Relaxed point defects in ZrMoN (P4/nmm)

Each is one defect in a periodic cell, named by the atoms that it adds and removes. Nearby atoms may have rearranged, and its site needn't be the most stable one. Unless it was free, the lattice is the bulk crystal's, which may come from another functional.

V in place of one Zr atom (Mo20N20VZr19), relaxed in PBEsol:
60
Lattice="-9.5948 -3.1983 0 3.1983 -9.5948 0 3.1983 6.3965 7.7278" pbc="T T T"
N -4.047 -10.446 1.06
N -7.192 -7.194 1.062
N -4.01 -7.193 1.06
N -0.796 -7.21 1.06
N 2.457 -7.247 1.06
N -3.993 -3.979 1.06
N -0.779 -3.996 1.06
N -7.246 -3.942 1.06
N -3.994 -0.797 1.062
N -0.742 -0.743 1.06
Zr -5.593 -8.834 1.186
Zr -2.401 -8.796 1.186
Zr 0.845 -8.793 1.186
Zr -5.596 -5.588 1.186
Zr -2.395 -5.595 1.195
Zr 0.807 -5.601 1.186
V -8.791 -2.396 1.207
Zr -5.634 -2.396 1.186
Zr -2.388 -2.393 1.186
Zr 0.804 -2.355 1.186
Mo -3.996 -7.196 3.21
Mo -0.794 -7.196 3.21
Mo 2.435 -7.225 3.184
Mo -3.995 -3.993 3.21
Mo -0.793 -3.994 3.21
Mo 2.403 -3.995 3.207
Mo -7.223 -0.83 3.184
Mo -3.994 -0.797 3.207
Mo -0.764 -0.765 3.184
Mo 2.37 -0.766 3.184
Mo -5.592 -5.595 4.518
Mo -2.394 -5.595 4.522
Mo 0.803 -5.594 4.518
Mo 4.002 -5.6 4.52
Mo -5.599 -2.396 4.52
Mo -2.395 -2.397 4.518
Mo 0.804 -2.391 4.52
Mo -5.592 0.803 4.518
Mo -2.389 0.802 4.52
Mo 0.804 0.802 4.532
Zr -3.979 -4.013 6.543
Zr -0.813 -4.011 6.543
Zr 2.403 -3.995 6.546
Zr 5.618 -3.98 6.543
Zr -3.994 -0.797 6.546
Zr -0.795 -0.798 6.541
Zr 2.403 -0.797 6.541
Zr -4.009 2.418 6.543
Zr -0.796 2.401 6.541
Zr 2.403 2.402 6.541
N -2.395 -5.595 6.725
N 0.798 -5.593 6.672
N -2.397 -2.402 6.672
N 0.798 -2.403 6.676
N 4.008 -2.398 6.672
N -5.591 0.808 6.672
N -2.402 0.807 6.676
N 0.804 0.802 6.685
N 4.009 0.797 6.676
N 0.809 4.007 6.676

V in place of one Mo atom (Mo19N20VZr20), relaxed in PBEsol:
60
Lattice="-9.5948 -3.1983 0 3.1983 -9.5948 0 3.1983 6.3965 7.7278" pbc="T T T"
N -3.997 -10.395 1.07
N -7.192 -7.194 1.057
N -3.992 -7.192 1.052
N -0.797 -7.193 1.052
N 2.406 -7.197 1.07
N -7.195 -3.993 1.07
N -3.992 -3.997 1.052
N -0.797 -3.997 1.052
N -3.994 -0.797 1.057
N -0.793 -0.794 1.07
Zr -5.594 -8.796 1.194
Zr -2.396 -8.795 1.193
Zr 0.807 -8.795 1.195
Zr -5.595 -5.593 1.193
Zr -2.394 -5.595 1.162
Zr 0.806 -5.596 1.193
Zr -8.791 -2.396 1.21
Zr -5.596 -2.395 1.194
Zr -2.393 -2.394 1.193
Zr 0.805 -2.393 1.195
Mo -3.992 -7.188 3.203
Mo -0.801 -7.192 3.203
Mo 2.405 -7.199 3.233
Mo -3.988 -3.997 3.203
Mo -0.797 -4.001 3.203
Mo 2.403 -3.995 3.212
Mo -7.197 -0.799 3.232
Mo -3.994 -0.797 3.212
Mo -0.791 -0.796 3.233
Mo 2.401 -0.792 3.232
Mo -5.588 -5.597 4.522
Mo -2.395 -5.595 4.525
Mo 0.799 -5.592 4.522
Mo 4.002 -5.597 4.521
Mo -5.596 -2.396 4.521
Mo -2.397 -2.401 4.522
Mo 0.804 -2.394 4.521
Mo -5.591 0.806 4.522
Mo -2.392 0.802 4.521
V 0.804 0.802 4.492
Zr -3.992 -3.997 6.539
Zr -0.797 -3.997 6.54
Zr 2.403 -3.995 6.54
Zr 5.603 -3.994 6.539
Zr -3.994 -0.797 6.54
Zr -0.797 -0.799 6.536
Zr 2.405 -0.799 6.536
Zr -3.996 2.403 6.539
Zr -0.798 2.403 6.536
Zr 2.405 2.403 6.536
N 0.804 0.802 6.582
N -2.394 -5.595 6.686
N 0.803 -5.595 6.677
N -2.394 -2.397 6.677
N 0.803 -2.395 6.673
N 4.003 -2.396 6.677
N -5.593 0.803 6.677
N -2.393 0.803 6.673
N 4.001 0.801 6.673
N 0.805 3.999 6.673

V in place of one N atom (Mo20N19VZr20), relaxed in PBEsol:
60
Lattice="-9.5948 -3.1983 0 3.1983 -9.5948 0 3.1983 6.3965 7.7278" pbc="T T T"
N 2.392 -7.188 1.026
N -0.791 -0.799 1.047
N -4.009 -10.393 1.106
N -7.191 -7.172 1.077
N -3.981 -7.19 1.069
N -7.2 -3.984 1.082
N -3.985 -4.009 1.052
N -0.801 -3.982 1.12
N -4.001 -0.819 1.079
Zr -5.593 -8.771 1.196
Zr 0.817 -8.839 1.239
N -0.801 -7.202 1.189
Zr -5.583 -5.588 1.204
Zr 0.787 -5.556 1.156
Zr -8.786 -2.387 1.182
Zr -5.601 -2.402 1.24
Zr -2.428 -2.409 1.2
Zr 0.836 -2.369 1.238
Zr -2.415 -8.817 1.253
Zr -2.403 -5.604 1.262
Mo 2.198 -6.964 3.1
Mo -0.915 -0.944 3.142
Mo -4.018 -7.206 3.226
Mo -3.999 -4.014 3.206
Mo -0.814 -3.974 3.234
Mo 2.388 -3.966 3.226
Mo -4.007 -0.802 3.226
Mo 2.396 -0.776 3.242
Mo -0.822 -7.187 3.255
Mo -7.189 -0.811 3.26
Mo 0.269 0.975 4.114
Mo -5.594 -5.607 4.531
Mo -2.412 -5.589 4.54
Mo 3.976 -5.602 4.534
Mo -2.467 0.812 4.544
Mo 0.735 -5.517 4.562
Mo -5.542 -2.393 4.561
Mo -2.436 -2.428 4.561
Mo 0.795 -2.332 4.571
Mo -5.593 0.798 4.55
V 1.623 0.575 5.488
Zr -3.978 -3.997 6.539
Zr 5.625 -3.992 6.532
Zr -0.786 -3.985 6.563
Zr 2.4 -4.035 6.553
Zr -3.98 -0.788 6.569
Zr -0.811 -0.82 6.553
Zr -3.989 2.417 6.557
Zr -0.839 2.436 6.557
N -2.385 -5.587 6.706
N 0.801 -5.604 6.718
N 4.087 -2.48 6.687
N -2.371 -2.389 6.701
N 0.802 -2.44 6.738
N -5.541 0.837 6.705
N -2.382 0.802 6.689
N 3.967 0.792 6.674
Zr 2.5 2.578 6.697
N 0.807 3.989 6.683
Zr 2.538 -1.056 6.813
